Relaxed structures from a DFT study of the reaction N-H* + WCl5 → N-WCl4* + HCl (first ligand exchange) on β-Si3N4(0001) with 6.0 NH2 and 6.0 NH per nm²

They can include metastable forms and reference structures, such as a clean host or a free molecule. Learned potentials proposed many of the starting structures, and made any amorphous part.

A slab (Cl4H44N69Si45W, net moment 1 μB), relaxed in r2SCAN+rVV10 with the first 60 atoms held:
163
Lattice="13.1581 0 0 -6.5791 11.3953 0 0 0 25" pbc="T T F"
H 10.907 0.976 6
H 6.859 1.361 6
H 1.971 1.461 6
H 4.328 4.775 6
H 0.28 5.159 6
H 8.55 5.26 6
H -2.251 8.573 6
H 6.859 8.958 6
H 1.971 9.058 6
H 4.546 1.866 6.36
H -0.657 2.727 6.36
H 9.268 3.005 6.359
H -2.033 5.664 6.36
H 5.922 6.525 6.36
H 2.69 6.803 6.359
H 4.546 9.463 6.36
H -0.657 10.323 6.36
H -3.89 10.602 6.359
N 8.772 0 7.197
Si 10.487 0.212 7.197
Si 7.731 1.378 7.197
Si 1.52 2.207 7.197
N -0.203 2.392 7.197
N 4.609 2.426 7.197
N 8.752 2.779 7.197
N 2.193 3.798 7.197
Si 3.908 4.011 7.197
Si 1.152 5.177 7.197
Si 8.099 6.006 7.197
N -1.97 6.225 7.197
N 6.376 6.19 7.197
N 2.173 6.577 7.197
N -4.386 7.597 7.197
Si -2.672 7.809 7.197
Si 7.731 8.975 7.197
Si 1.52 9.804 7.197
N -0.203 9.989 7.197
N 4.609 10.023 7.197
N -4.406 10.375 7.197
N 4.386 0 8.649
N 10.985 1.02 8.649
N 1.97 1.372 8.649
N 6.782 1.406 8.649
Si 5.059 1.591 8.649
Si -1.152 2.42 8.649
Si 9.251 3.586 8.649
N -2.193 3.798 8.649
N 4.406 4.818 8.649
N 0.203 5.205 8.649
N 8.549 5.171 8.649
Si -1.52 5.39 8.649
Si 5.427 6.218 8.649
Si 2.672 7.384 8.649
N 4.386 7.597 8.649
N -2.173 8.617 8.649
N 1.97 8.969 8.649
N 6.782 9.003 8.649
Si 5.059 9.188 8.649
Si -1.152 10.017 8.649
Si -3.908 11.183 8.649
Si 10.493 0.202 10.106
Si 7.738 1.392 10.105
Si 1.504 2.205 10.102
N -0.219 2.396 10.096
N 4.619 2.418 10.097
N 8.763 2.79 10.094
N 2.189 3.799 10.125
Si 3.91 3.998 10.099
Si 1.153 5.179 10.099
Si 8.09 6.008 10.102
N -1.962 6.215 10.091
N 6.362 6.186 10.092
N 2.188 6.582 10.105
N -4.386 7.599 10.122
Si -2.667 7.802 10.103
Si 7.741 8.99 10.103
Si 1.5 9.809 10.097
N -0.22 9.986 10.097
N 4.612 10.006 10.1
N -4.398 10.393 10.095
N 2.192 11.391 10.126
Si 2.705 7.43 11.512
N 4.389 0.006 11.649
N 10.989 1.002 11.557
N 1.96 1.385 11.554
N 6.798 1.424 11.554
Si 5.084 1.59 11.56
Si -1.167 2.406 11.559
Si 9.242 3.601 11.56
N -2.194 3.799 11.647
N 4.38 4.824 11.552
N 0.21 5.235 11.555
N 8.535 5.176 11.551
Si -1.525 5.39 11.555
Si 5.431 6.201 11.555
N -2.169 8.603 11.552
N 1.942 8.96 11.563
N 6.802 9.019 11.556
Si 5.091 9.197 11.565
Si -1.169 10.007 11.561
Si -3.909 11.204 11.559
N 4.4 7.597 11.651
N -0.147 2.427 12.928
N 4.585 2.468 12.941
N 8.742 2.737 12.942
N 6.428 6.213 12.934
N -2.022 6.259 12.933
N -0.158 10.008 12.938
N 4.557 10.055 12.936
N -4.41 10.339 12.938
Si 10.481 0.237 13.038
Si 7.712 1.377 13.036
Si 1.544 2.204 13.024
Si 3.911 4.023 13.019
Si 1.08 5.087 13.027
Si 8.126 6.009 13.022
N 2.185 6.553 13.013
Si -2.684 7.837 13.027
Si 7.732 8.969 13.027
Si 1.53 9.849 13.003
N 8.773 0.016 13.135
N 2.2 3.812 13.151
N -4.387 7.6 13.155
H 9.479 2.712 13.646
H -2.447 5.631 13.617
H 3.041 6.283 13.553
H 6.093 6.902 13.608
H 1.763 7.266 13.633
H -3.664 10.305 13.633
H 4.22 1.839 13.655
H -0.541 2.988 13.68
H 4.377 9.455 13.735
H -0.518 10.639 13.655
N 10.902 1.114 14.449
N 6.733 1.265 14.436
N 2.112 1.413 14.437
N 4.275 5.014 14.371
N 0.125 5.137 14.43
N 8.695 5.195 14.426
N -2.275 8.74 14.426
N 6.755 8.879 14.428
N 1.963 8.965 14.435
H -0.588 5.852 14.486
H 1.812 0.467 14.617
H 8.375 4.256 14.614
H 5.227 5.288 14.558
H 11.88 1.246 14.655
H 6.108 2.018 14.676
H -1.31 8.891 14.681
H 6.131 9.618 14.708
H 3.739 4.911 15.222
H 7.156 8.437 15.242
H 10.401 0.808 15.279
H 7.184 0.875 15.256
H 2.109 1.967 15.282
H 0.642 5.096 15.3
H 8.729 5.747 15.271
H -2.801 8.498 15.255
W 2.108 8.874 16.17
Cl 4.405 8.922 16.631
Cl 2.24 6.562 16.658
Cl 2.106 11.128 16.84
Cl -0.076 8.776 16.991
